Relaxed surfaces of TlGaO2 (R32)

Miller indices refer to the conventional cell with roughly a = 5.5 Å, c = 14.5 Å. A slab's termination, or an adsorbate's site, needn't be the most stable one. Unless it was free, the lattice is the bulk crystal's, which may come from another functional.

A (0001) slab (12 Ga, 24 O and 12 Tl atoms), relaxed in r2SCAN+rVV10 with the first 18 atoms held:
48
Lattice="5.4209 0 0 0 9.3893 0 0 0 28.857" pbc="T T F"
O 0 3.13 12.019
O 2.71 7.824 12.019
Tl 0 0 12.619
Tl 2.71 4.695 12.619
Ga 0 3.13 13.848
Ga 2.71 7.824 13.848
O 3.509 0 14.428
O 0.956 1.656 14.428
O 3.667 3.038 14.428
O 0.798 4.695 14.428
O 3.667 6.351 14.428
O 0.956 7.733 14.428
Ga 2.71 1.565 15.009
Ga 0 6.26 15.009
Tl 0 0 16.238
Tl 2.71 4.695 16.238
O 2.71 1.565 16.838
O 0 6.26 16.838
O 0.351 9.163 7.32
Tl 2.29 1.233 7.388
Tl 0.394 6.839 7.359
Ga 5.33 0.003 9.06
Ga 2.709 4.735 9.537
O 3.44 6.361 9.464
O 3.541 9.329 9.522
O 0.756 1.551 9.629
O 3.685 3.254 9.572
O 0.937 4.598 9.589
O 0.835 7.907 9.776
Ga 0.001 3.118 10.185
Ga 2.628 7.876 10.183
Tl 2.695 1.536 11.308
Tl 5.354 6.297 11.358
Tl 5.354 3.092 17.499
Tl 2.695 7.853 17.549
Ga 2.628 1.514 18.673
Ga 0.001 6.272 18.672
O 0.835 1.482 19.081
O 0.756 7.838 19.228
O 3.541 0.061 19.335
Ga 2.709 4.654 19.32
O 0.937 4.791 19.268
O 3.685 6.136 19.285
O 3.44 3.029 19.393
Ga 5.33 9.386 19.797
O 0.351 0.226 21.537
Tl 0.394 2.551 21.498
Tl 2.29 8.157 21.469

A (0001) slab (6 Ga, 12 O and 6 Tl atoms), relaxed in r2SCAN+rVV10 with the first 8 atoms held:
24
Lattice="5.4209 0 0 -2.7105 4.6947 0 0 0 27.6287" pbc="T T F"
Tl 0 3.13 12.019
O 0 0 12.619
Tl 2.71 1.565 13.22
Ga 0 0 14.448
O 0.798 1.565 15.029
O -1.754 3.221 15.029
O 0.956 4.603 15.029
Ga 0 3.13 15.61
Tl 1.62 0.954 6.354
O 3.014 1.672 7.862
Tl -0.236 3.013 8.386
Ga 2.684 1.535 9.652
O 0.872 1.427 10.055
O 3.594 0.056 10.293
O 3.489 3.107 10.263
Ga 2.662 4.681 10.786
Tl 2.709 1.565 16.774
O -0.001 3.132 17.434
Tl 5.419 0.001 18.189
Ga -0.001 3.131 19.274
Ga 2.71 1.566 19.947
O 0.944 1.67 19.852
O -1.738 3.043 19.853
O 0.792 4.679 19.854

A (10-11) slab (12 Ga, 24 O and 12 Tl atoms), relaxed in r2SCAN+rVV10 with the first 18 atoms held:
48
Lattice="5.4209 0 0 0 10.1334 0 0 0 27.7954" pbc="T T F"
O 3.509 3.258 11.665
O 0.798 8.325 11.665
Tl 0 1.538 12.224
Tl 2.71 6.604 12.224
O 0.956 3.77 13.24
O 3.667 8.837 13.24
Ga 2.71 3.189 13.333
Ga 0 8.256 13.333
O 2.71 1.45 13.898
O 0 6.517 13.898
Ga 0 4.777 14.462
Ga 2.71 9.844 14.462
O 3.667 4.197 14.555
O 0.956 9.264 14.555
Tl 0 1.362 15.571
Tl 2.71 6.429 15.571
O 0.798 4.708 16.13
O 3.509 9.775 16.13
Tl 5.243 5.559 7.186
O 3.509 7.146 7.312
Tl 2.921 9.381 7.253
Ga 2.809 6.634 8.907
O 3.794 1.905 8.954
O 0.992 6.925 9.022
O 0.495 9.834 9.083
Ga 0.055 1.425 9.205
O 3.305 4.899 9.279
O 1.104 2.735 9.842
Ga 2.9 3.219 9.89
Ga 0.078 8.216 9.94
O 3.696 7.822 10.11
Tl 0.043 4.973 10.961
Tl 2.717 9.964 11.061
Tl 2.717 3.07 16.735
Tl 0.043 8.061 16.835
O 3.696 5.212 17.686
Ga 0.078 4.818 17.855
Ga 2.9 9.814 17.906
O 1.104 0.165 17.953
O 3.305 8.135 18.516
Ga 0.055 1.475 18.591
O 0.495 3.199 18.712
O 3.794 0.995 18.841
O 0.992 6.109 18.774
Ga 2.809 6.399 18.889
Tl 2.921 3.653 20.543
O 3.509 5.888 20.483
Tl 5.243 7.475 20.61

A (0001) slab (20 Ga, 40 O and 20 Tl atoms), relaxed in r2SCAN+rVV10 with the first 26 atoms held:
80
Lattice="5.4209 0 0 0 9.3893 0 0 0 38.495" pbc="T T F"
Ga 2.71 1.565 15.009
Ga 0 6.26 15.009
Tl 0 0 16.238
Tl 2.71 4.695 16.238
O 2.71 1.565 16.838
O 0 6.26 16.838
Tl 0 3.13 17.438
Tl 2.71 7.824 17.438
Ga 2.71 1.565 18.667
Ga 0 6.26 18.667
O 3.667 0.091 19.247
O 0.956 1.474 19.247
O 3.509 3.13 19.247
O 0.956 4.786 19.247
O 3.667 6.168 19.247
O 0.798 7.824 19.247
Ga 0 0 19.828
Ga 2.71 4.695 19.828
Tl 0 3.13 21.057
Tl 2.71 7.824 21.057
O 0 0 21.657
O 2.71 4.695 21.657
Tl 2.71 1.565 22.257
Tl 0 6.26 22.257
Ga 0 0 23.486
Ga 2.71 4.695 23.486
Tl 2.318 1.143 7.364
O 0.38 9.092 7.359
Tl 0.223 6.747 7.454
Ga 5.351 9.382 9.083
O 3.442 6.356 9.443
O 3.549 9.321 9.515
O 0.759 1.557 9.631
O 3.68 3.249 9.59
O 0.937 4.601 9.586
Ga 2.709 4.735 9.572
O 0.837 7.929 9.883
Ga 0.003 3.124 10.184
Ga 2.646 7.866 10.192
Tl 2.689 1.539 11.274
Tl 5.342 6.286 11.436
O 0.008 3.131 12.02
O 2.903 7.75 12.01
Tl 5.395 0.053 12.61
Tl 2.688 4.669 12.701
Ga 5.419 3.129 13.84
Ga 2.718 7.818 13.83
O 3.658 3.05 14.42
O 0.807 4.69 14.436
O 3.656 6.333 14.448
O 0.958 7.715 14.391
O 3.498 9.385 14.434
O 0.947 1.672 14.464
O 0.947 4.588 24.031
O 3.656 9.316 24.047
O 0.807 1.57 24.059
O 3.658 3.21 24.075
O 3.498 6.264 24.061
O 0.958 7.933 24.104
Ga 5.419 3.131 24.655
Ga 2.718 7.831 24.664
Tl 2.688 1.59 25.794
Tl 5.395 6.206 25.884
O 0.008 3.128 26.475
O 2.903 7.899 26.485
Tl 5.342 9.363 27.059
Tl 2.689 4.721 27.221
Ga 0.003 3.135 28.311
Ga 2.646 7.783 28.303
O 0.837 7.72 28.612
Ga 2.709 1.524 28.923
O 0.937 1.659 28.909
O 3.68 3.011 28.905
O 0.759 4.702 28.864
O 3.549 6.328 28.98
O 3.442 9.293 29.052
Ga 5.351 6.267 29.412
Tl 0.223 8.902 31.041
Tl 2.318 5.116 31.131
O 0.38 6.557 31.136
